Relaxed structures: Pt3GeBi5

Films of Pt3GeBi5 with (10-10) faces were cut to different thicknesses. Each has the bulk's composition, and bare surfaces. Indices refer to the conventional cell of the ordered crystal (P31m). The in-plane lattice was held at the bulk's, and all atoms relaxed.

Pt3GeBi5 (P31m), relaxed in PBEsol:
{"group": "P31m", "cell": {"a": 6.564, "c": 5.874}, "sites": [["Bi", "2b", "1/3", "2/3", 0.783], ["Bi", "3c", 0, 0.3784, 0.2921], ["Ge", "1a", 0, 0, 0.6841], ["Pt", "3c", 0, 0.7425, 0.9988]]}

The (10-10) surface of Pt3GeBi5 (P31m), 5.7 Å film, relaxed in r2SCAN:
9
Lattice="6.5924 0 0 0 6.08 0 0 0 17.3018" pbc="T T F"
Bi 2.456 1.98 6.861
Bi 6.412 4.613 7.008
Pt 4.109 5.952 7.249
Pt 1.482 0.115 8.651
Bi 5.758 1.689 8.651
Ge 3.063 4.253 8.651
Pt 4.109 5.952 10.053
Bi 6.412 4.613 10.294
Bi 2.456 1.98 10.441

The (10-10) surface of Pt3GeBi5 (P31m), 5.7 Å film, relaxed in PBEsol:
9
Lattice="6.5635 0 0 0 5.8738 0 0 0 17.3018" pbc="T T F"
Bi 2.391 1.921 6.788
Bi 6.417 4.47 6.979
Pt 4.094 5.747 7.264
Pt 1.505 0.113 8.651
Bi 5.753 1.678 8.651
Ge 3.038 4.025 8.651
Pt 4.094 5.747 10.037
Bi 6.417 4.47 10.323
Bi 2.391 1.921 10.514

The (10-10) surface of Pt3GeBi5 (P31m), 11.4 Å film, relaxed in r2SCAN:
18
Lattice="6.5924 0 0 0 6.08 0 0 0 22.986" pbc="T T F"
Bi 6.531 4.773 6.657
Bi 2.556 1.97 6.834
Pt 4.324 0.038 7.487
Bi 6.091 2 8.227
Ge 3.136 4.24 8.439
Pt 1.514 6.067 8.552
Bi 6.402 4.705 10.337
Pt 3.889 5.835 10.256
Bi 1.815 1.519 10.882
Bi 5.111 1.519 12.104
Bi 3.105 4.705 12.649
Pt 0.593 5.835 12.73
Pt 4.81 6.067 14.434
Ge 6.432 4.24 14.547
Bi 2.795 2 14.759
Pt 1.028 0.038 15.499
Bi 5.852 1.97 16.152
Bi 3.235 4.773 16.329

The (10-10) surface of Pt3GeBi5 (P31m), 11.4 Å film, relaxed in PBEsol:
18
Lattice="6.5635 0 0 0 5.8738 0 0 0 22.986" pbc="T T F"
Bi 6.523 4.564 6.725
Bi 2.475 1.897 6.838
Pt 4.203 5.767 7.393
Bi 5.881 1.79 8.42
Pt 1.533 5.87 8.599
Ge 3.145 3.995 8.676
Pt 4 5.83 10.211
Bi 6.448 4.582 10.444
Bi 1.891 1.669 10.846
Bi 5.172 1.669 12.14
Bi 3.167 4.582 12.542
Pt 0.718 5.83 12.775
Ge 6.427 3.995 14.31
Pt 4.814 5.87 14.387
Bi 2.599 1.79 14.566
Pt 0.921 5.767 15.593
Bi 5.757 1.897 16.148
Bi 3.242 4.564 16.261

The (10-10) surface of Pt3GeBi5 (P31m), 17.1 Å film, relaxed in r2SCAN:
27
Lattice="6.5924 0 0 0 6.08 0 0 0 28.6702" pbc="T T F"
Bi 6.58 4.881 6.611
Bi 2.56 2.058 6.812
Pt 4.362 0.134 7.42
Bi 6.124 2.093 8.201
Ge 3.204 4.323 8.391
Pt 1.558 0.052 8.534
Pt 3.98 5.893 10.184
Bi 6.494 4.775 10.368
Bi 1.938 1.615 10.831
Bi 5.197 1.533 12.149
Bi 3.175 4.614 12.451
Pt 0.746 5.916 12.821
Bi 2.413 1.551 14.335
Ge 6.47 4.121 14.335
Pt 4.764 5.915 14.335
Pt 0.746 5.916 15.849
Bi 3.175 4.614 16.219
Bi 5.197 1.533 16.521
Bi 1.938 1.615 17.839
Bi 6.494 4.775 18.302
Pt 3.98 5.893 18.486
Pt 1.558 0.052 20.136
Ge 3.204 4.323 20.279
Bi 6.124 2.093 20.469
Pt 4.362 0.134 21.25
Bi 2.56 2.058 21.858
Bi 6.58 4.881 22.059

The (10-10) surface of Pt3GeBi5 (P31m), 17.1 Å film, relaxed in PBEsol:
27
Lattice="6.5635 0 0 0 5.8738 0 0 0 28.6702" pbc="T T F"
Bi 6.544 4.557 6.755
Bi 2.517 1.923 6.858
Pt 4.213 5.755 7.376
Bi 5.867 1.772 8.447
Pt 1.561 0.008 8.594
Ge 3.18 4.005 8.722
Pt 4.065 0.005 10.191
Bi 6.501 4.603 10.484
Bi 1.948 1.713 10.809
Bi 5.238 1.682 12.171
Bi 3.209 4.567 12.462
Pt 0.778 5.846 12.857
Bi 2.45 1.686 14.335
Ge 6.507 4.008 14.335
Pt 4.817 5.838 14.335
Pt 0.778 5.846 15.813
Bi 3.209 4.567 16.208
Bi 5.238 1.682 16.499
Bi 1.948 1.713 17.861
Bi 6.501 4.603 18.187
Pt 4.065 0.005 18.479
Ge 3.18 4.005 19.948
Pt 1.561 0.008 20.076
Bi 5.867 1.772 20.223
Pt 4.213 5.755 21.294
Bi 2.517 1.923 21.812
Bi 6.544 4.557 21.915

The (10-10) surface of Pt3GeBi5 (P31m), 22.7 Å film, relaxed in r2SCAN:
36
Lattice="6.5924 0 0 0 6.08 0 0 0 34.3543" pbc="T T F"
Bi 0.015 4.939 6.577
Bi 2.586 2.1 6.784
Pt 4.383 0.171 7.394
Bi 6.15 2.131 8.166
Ge 3.23 4.356 8.371
Pt 1.582 0.091 8.515
Pt 4.001 5.922 10.165
Bi 6.517 4.815 10.345
Bi 1.956 1.639 10.825
Bi 5.223 1.572 12.097
Bi 3.198 4.65 12.439
Pt 0.763 5.934 12.82
Bi 2.429 1.59 14.303
Pt 4.794 5.971 14.293
Ge 6.488 4.152 14.364
Pt 0.795 5.966 15.824
Bi 3.231 4.675 16.214
Bi 5.287 1.622 16.432
Bi 1.991 1.622 17.922
Bi 6.527 4.675 18.14
Pt 4.091 5.966 18.531
Ge 3.192 4.152 19.99
Bi 5.726 1.59 20.051
Pt 1.498 5.971 20.062
Pt 4.059 5.934 21.534
Bi 6.494 4.65 21.916
Bi 1.926 1.572 22.257
Bi 5.252 1.639 23.529
Bi 3.221 4.815 24.009
Pt 0.705 5.922 24.189
Pt 4.878 0.091 25.84
Ge 6.526 4.356 25.983
Bi 2.853 2.131 26.189
Pt 1.087 0.171 26.96
Bi 5.882 2.1 27.57
Bi 3.311 4.939 27.777

The (10-10) surface of Pt3GeBi5 (P31m), 22.7 Å film, relaxed in PBEsol:
36
Lattice="6.5635 0 0 0 5.8738 0 0 0 34.3543" pbc="T T F"
Bi 0.009 4.561 6.735
Bi 2.53 1.913 6.852
Pt 4.242 5.757 7.368
Bi 5.896 1.78 8.428
Pt 1.58 0 8.594
Ge 3.206 4.004 8.702
Pt 4.079 0 10.184
Bi 6.516 4.602 10.487
Bi 1.96 1.706 10.808
Bi 5.253 1.691 12.149
Bi 3.225 4.582 12.457
Pt 0.788 5.848 12.865
Bi 2.455 1.694 14.323
Ge 6.504 4.013 14.346
Pt 4.826 5.86 14.325
Pt 0.79 5.863 15.804
Bi 3.226 4.599 16.22
Bi 5.268 1.709 16.477
Bi 1.986 1.709 17.877
Bi 6.507 4.599 18.134
Pt 4.072 5.863 18.55
Bi 5.737 1.694 20.031
Ge 3.223 4.013 20.008
Pt 1.545 5.86 20.029
Pt 4.07 5.848 21.489
Bi 6.507 4.582 21.898
Bi 1.971 1.691 22.206
Bi 5.241 1.706 23.546
Bi 3.234 4.602 23.868
Pt 0.797 0 24.171
Ge 6.487 4.004 25.652
Pt 4.862 0 25.76
Bi 2.615 1.78 25.926
Pt 0.96 5.757 26.987
Bi 5.812 1.913 27.502
Bi 3.291 4.561 27.619
